Relaxed structures from a DFT study of an ordered alloy with In on 1 of 2 Ga sites in GaN (P63mc); wurtzite structure, neutral GaInN2 cell of symmetry P3m1, In fills whole (0001) planes, in shear on (10-10) along [-12-10]

They can include metastable forms, forms that only their symmetry keeps from distorting, and reference structures, such as a clean host or a free molecule. Many lattices were held, and may come from another functional.

The crystal with its guest (GaInN2), relaxed in r2SCAN with the lattice free:
{"group": "P3m1", "cell": {"a": 3.362, "c": 5.507}, "sites": [["Ga", "1a", 0, 0, 0.5034], ["In", "1c", "2/3", "1/3", 0.0011], ["N", "1a", 0, 0, 0.8532], ["N", "1c", "2/3", "1/3", 0.3963]]}

The crystal with its guest (1 Ga, 1 In and 2 N atoms), relaxed in r2SCAN with its shear strain held at 1.4% and its other strains free:
4
Lattice="-1.6398 0 2.9121 3.3611 0 0 0.0004 5.5066 0" pbc="T T T"
In 1.699 0.006 0.97
N 1.7 2.182 0.97
Ga 0.026 2.772 1.942
N 0.018 4.698 1.942

The crystal with its guest (1 Ga, 1 In and 2 N atoms), relaxed in r2SCAN with its shear strain held at 3.5% and its other strains free:
4
Lattice="-1.5772 0.0003 2.9146 3.3581 0 0 0.001 5.5051 0" pbc="T T T"
In 1.725 0.006 0.97
N 1.727 2.182 0.97
Ga 0.067 2.771 1.944
N 0.045 4.697 1.946

The crystal with its guest (1 Ga, 1 In and 2 N atoms), relaxed in r2SCAN with its shear strain held at 7% and its other strains free:
4
Lattice="-1.4701 0.001 2.9234 3.3479 0 0 0.0027 5.5006 0" pbc="T T T"
In 1.763 0.005 0.969
N 1.772 2.18 0.967
Ga 0.135 2.77 1.951
N 0.09 4.695 1.96

The crystal with its guest (1 Ga, 1 In and 2 N atoms), relaxed in r2SCAN with its shear strain held at 10.5% and its other strains free:
4
Lattice="-1.3603 0.001 2.9367 3.3321 0 0 0.0048 5.4936 0" pbc="T T T"
In 1.799 0.003 0.969
N 1.815 2.177 0.961
Ga 0.205 2.767 1.96
N 0.134 4.691 1.983

The crystal with its guest (1 Ga, 1 In and 2 N atoms), relaxed in r2SCAN with its shear strain held at 14% and its other strains free:
4
Lattice="-1.2481 0.0003 2.9537 3.3114 0 0 0.0063 5.482 0" pbc="T T T"
N 1.854 2.172 0.954
In 1.84 5.482 0.969
Ga 0.271 2.761 1.972
N 0.179 4.683 2.013

The crystal with its guest (1 Ga, 1 In and 2 N atoms), relaxed in r2SCAN with its shear strain held at 17.5% and its other strains free:
4
Lattice="-1.1339 -0.0011 2.9725 3.2869 0 0 0.0098 5.4683 0" pbc="T T T"
N 1.892 2.167 0.945
In 1.876 5.463 0.967
Ga 0.339 2.754 1.986
N 0.225 4.674 2.047

The crystal with its guest (1 Ga, 1 In and 2 N atoms), relaxed in r2SCAN with its shear strain held at 21% and its other strains free:
4
Lattice="-1.0182 -0.0031 2.9917 3.2593 0 0 0.0192 5.4503 0" pbc="T T T"
N 1.933 2.159 0.934
In 1.916 5.439 0.964
Ga 0.41 2.744 2
N 0.276 4.661 2.085

The crystal with its guest (1 Ga, 1 In and 2 N atoms), relaxed in r2SCAN with its shear strain held at 28% and its other strains free:
4
Lattice="-0.7838 -0.0135 3.0261 3.1979 0 0 0.045 5.4041 0" pbc="T T T"
N 2.011 2.139 0.912
In 2.008 5.376 0.943
Ga 0.547 2.714 2.038
N 0.385 4.626 2.159

The crystal with its guest (1 Ga, 1 In and 2 N atoms), relaxed in r2SCAN with its shear strain held at 31.5% and its other strains free:
4
Lattice="-0.6655 -0.0217 3.0379 3.1653 0 0 0.0661 5.3751 0" pbc="T T T"
N 2.049 2.127 0.899
In 2.072 5.334 0.921
Ga 0.614 2.694 2.06
N 0.447 4.605 2.196

The crystal with its guest (1 Ga, 1 In and 2 N atoms), relaxed in r2SCAN with its shear strain held at 24.5% and its other strains free:
4
Lattice="-0.9012 -0.0074 3.0095 3.2291 0 0 0.0301 5.4297 0" pbc="T T T"
N 1.971 2.15 0.922
In 1.961 5.411 0.956
Ga 0.477 2.732 2.017
N 0.33 4.646 2.123

The crystal with its guest (GaInN2), relaxed in PBEsol with the lattice free:
{"group": "P3m1", "cell": {"a": 3.354, "c": 5.501}, "sites": [["Ga", "1a", 0, 0, 0.5029], ["In", "1c", "2/3", "1/3", 0.0018], ["N", "1a", 0, 0, 0.8532], ["N", "1c", "2/3", "1/3", 0.3961]]}

The crystal with its guest (1 Ga, 1 In and 2 N atoms), relaxed in PBEsol with its shear strain held at 1.4% and its other strains free:
4
Lattice="-1.6362 0.0001 2.9054 3.3538 0 0 0.0001 5.5007 0" pbc="T T T"
In 1.695 0.01 0.968
N 1.697 2.179 0.968
Ga 0.027 2.767 1.937
N 0.017 4.693 1.937

The crystal with its guest (1 Ga, 1 In and 2 N atoms), relaxed in PBEsol with its shear strain held at 3.5% and its other strains free:
4
Lattice="-1.5738 0.0003 2.908 3.3509 0 0 0.0003 5.4992 0" pbc="T T T"
In 1.72 0.009 0.969
N 1.725 2.178 0.967
Ga 0.067 2.766 1.939
N 0.043 4.693 1.942

The crystal with its guest (1 Ga, 1 In and 2 N atoms), relaxed in PBEsol with its shear strain held at 7% and its other strains free:
4
Lattice="-1.4669 0.0004 2.9165 3.3406 0 0 0.0001 5.4954 0" pbc="T T T"
In 1.759 0.008 0.969
N 1.769 2.177 0.963
Ga 0.133 2.765 1.944
N 0.086 4.69 1.957

The crystal with its guest (1 Ga, 1 In and 2 N atoms), relaxed in PBEsol with its shear strain held at 10.5% and its other strains free:
4
Lattice="-1.3572 0.0011 2.9296 3.3244 0 0 0.0001 5.4887 0" pbc="T T T"
In 1.796 0.006 0.968
N 1.81 2.174 0.958
Ga 0.2 2.762 1.953
N 0.129 4.687 1.98

The crystal with its guest (1 Ga, 1 In and 2 N atoms), relaxed in PBEsol with its shear strain held at 14% and its other strains free:
4
Lattice="-1.2448 0.0019 2.9459 3.3031 0 0 0.0009 5.4787 0" pbc="T T T"
In 1.829 0.004 0.967
N 1.85 2.17 0.95
Ga 0.266 2.758 1.966
N 0.173 4.681 2.009

The crystal with its guest (1 Ga, 1 In and 2 N atoms), relaxed in PBEsol with its shear strain held at 17.5% and its other strains free:
4
Lattice="-1.1306 0.002 2.9638 3.2779 0 0 0.0035 5.4655 0" pbc="T T T"
N 1.889 2.165 0.94
In 1.861 0 0.965
Ga 0.334 2.753 1.979
N 0.217 4.672 2.043

The crystal with its guest (1 Ga, 1 In and 2 N atoms), relaxed in PBEsol with its shear strain held at 21% and its other strains free:
4
Lattice="-1.0149 -0.0001 2.9825 3.25 0 0 0.0089 5.4489 0" pbc="T T T"
N 1.929 2.158 0.929
In 1.9 5.444 0.961
Ga 0.403 2.744 1.994
N 0.263 4.66 2.08

The crystal with its guest (1 Ga, 1 In and 2 N atoms), relaxed in PBEsol with its shear strain held at 28% and its other strains free:
4
Lattice="-0.7803 -0.0092 3.0161 3.1874 0 0 0.0318 5.4046 0" pbc="T T T"
N 2.006 2.14 0.906
In 1.99 5.384 0.942
Ga 0.536 2.715 2.029
N 0.37 4.627 2.156

The crystal with its guest (1 Ga, 1 In and 2 N atoms), relaxed in PBEsol with its shear strain held at 31.5% and its other strains free:
4
Lattice="-0.6613 -0.0187 3.0288 3.1527 0 0 0.0511 5.376 0" pbc="T T T"
N 2.044 2.128 0.894
In 2.051 5.343 0.92
Ga 0.599 2.693 2.05
N 0.43 4.605 2.193

The crystal with its guest (1 Ga, 1 In and 2 N atoms), relaxed in PBEsol with its shear strain held at 24.5% and its other strains free:
4
Lattice="-0.8979 -0.003 3.0001 3.2192 0 0 0.0179 5.4283 0" pbc="T T T"
N 1.966 2.15 0.917
In 1.942 5.417 0.953
Ga 0.469 2.731 2.011
N 0.315 4.646 2.118

The crystal with its guest (GaInN2), relaxed in RPBE with the lattice free:
{"group": "P3m1", "cell": {"a": 3.426, "c": 5.601}, "sites": [["Ga", "1a", 0, 0, 0.5035], ["In", "1c", "2/3", "1/3", 0.0006], ["N", "1a", 0, 0, 0.8541], ["N", "1c", "2/3", "1/3", 0.3958]]}

The crystal with its guest (1 Ga, 1 In and 2 N atoms), relaxed in RPBE with its shear strain held at 1.4% and its other strains free:
4
Lattice="-1.671 0 2.9677 3.425 0 0 0.0027 5.601 0" pbc="T T T"
In 1.73 0.003 0.989
N 1.733 2.217 0.989
Ga 0.03 2.82 1.979
N 0.02 4.784 1.979

The crystal with its guest (1 Ga, 1 In and 2 N atoms), relaxed in RPBE with its shear strain held at 3.5% and its other strains free:
4
Lattice="-1.6074 0.0002 2.9699 3.4226 0 0 0.0044 5.6005 0" pbc="T T T"
In 1.755 0.003 0.989
N 1.761 2.217 0.988
Ga 0.072 2.82 1.98
N 0.049 4.784 1.982

The crystal with its guest (1 Ga, 1 In and 2 N atoms), relaxed in RPBE with its shear strain held at 7% and its other strains free:
4
Lattice="-1.4989 -0.0001 2.9785 3.4133 0 0 0.0099 5.5965 0" pbc="T T T"
In 1.794 0.002 0.99
N 1.808 2.215 0.984
Ga 0.146 2.818 1.986
N 0.098 4.781 1.997

The crystal with its guest (1 Ga, 1 In and 2 N atoms), relaxed in RPBE with its shear strain held at 10.5% and its other strains free:
4
Lattice="-1.3878 -0.0004 2.9918 3.3987 0 0 0.0151 5.5901 0" pbc="T T T"
In 1.831 0 0.99
N 1.852 2.212 0.979
Ga 0.219 2.816 1.995
N 0.147 4.777 2.019

The crystal with its guest (1 Ga, 1 In and 2 N atoms), relaxed in RPBE with its shear strain held at 14% and its other strains free:
4
Lattice="-1.2742 -0.0012 3.0084 3.3791 0 0 0.0213 5.5816 0" pbc="T T T"
N 1.895 2.207 0.972
In 1.885 5.579 0.99
Ga 0.293 2.812 2.008
N 0.196 4.771 2.048

The crystal with its guest (1 Ga, 1 In and 2 N atoms), relaxed in RPBE with its shear strain held at 17.5% and its other strains free:
4
Lattice="-1.1588 -0.0022 3.0268 3.356 0 0 0.0292 5.57 0" pbc="T T T"
N 1.936 2.201 0.962
In 1.925 5.564 0.989
Ga 0.366 2.807 2.022
N 0.248 4.763 2.081

The crystal with its guest (1 Ga, 1 In and 2 N atoms), relaxed in RPBE with its shear strain held at 21% and its other strains free:
4
Lattice="-1.0415 -0.0038 3.0469 3.3292 0 0 0.0378 5.5557 0" pbc="T T T"
N 1.975 2.194 0.95
In 1.964 5.546 0.986
Ga 0.44 2.8 2.039
N 0.301 4.753 2.118

The crystal with its guest (1 Ga, 1 In and 2 N atoms), relaxed in RPBE with its shear strain held at 24.5% and its other strains free:
4
Lattice="-0.9242 -0.0077 3.0653 3.3022 0 0 0.0511 5.5377 0" pbc="T T T"
N 2.017 2.185 0.938
In 2.007 5.522 0.982
Ga 0.516 2.79 2.056
N 0.356 4.738 2.155

The crystal with its guest (1 Ga, 1 In and 2 N atoms), relaxed in RPBE with its shear strain held at 31.5% and its other strains free:
4
Lattice="-0.6859 -0.0212 3.0958 3.2411 0 0 0.0896 5.495 0" pbc="T T T"
N 2.094 2.163 0.912
In 2.119 5.462 0.954
Ga 0.663 2.761 2.098
N 0.481 4.705 2.227

The crystal with its guest (1 Ga, 1 In and 2 N atoms), relaxed in RPBE with its shear strain held at 29.75% and its other strains free:
4
Lattice="-0.7459 -0.0174 3.0892 3.2571 0 0 0.0795 5.5068 0" pbc="T T T"
N 2.076 2.169 0.918
In 2.089 5.479 0.964
Ga 0.627 2.77 2.086
N 0.449 4.714 2.21

The crystal with its guest (1 Ga, 1 In and 2 N atoms), relaxed in RPBE with its shear strain held at 28% and its other strains free:
4
Lattice="-0.8058 -0.013 3.0816 3.2732 0 0 0.0702 5.5178 0" pbc="T T T"
N 2.057 2.175 0.924
In 2.062 5.494 0.971
Ga 0.591 2.778 2.077
N 0.418 4.723 2.191
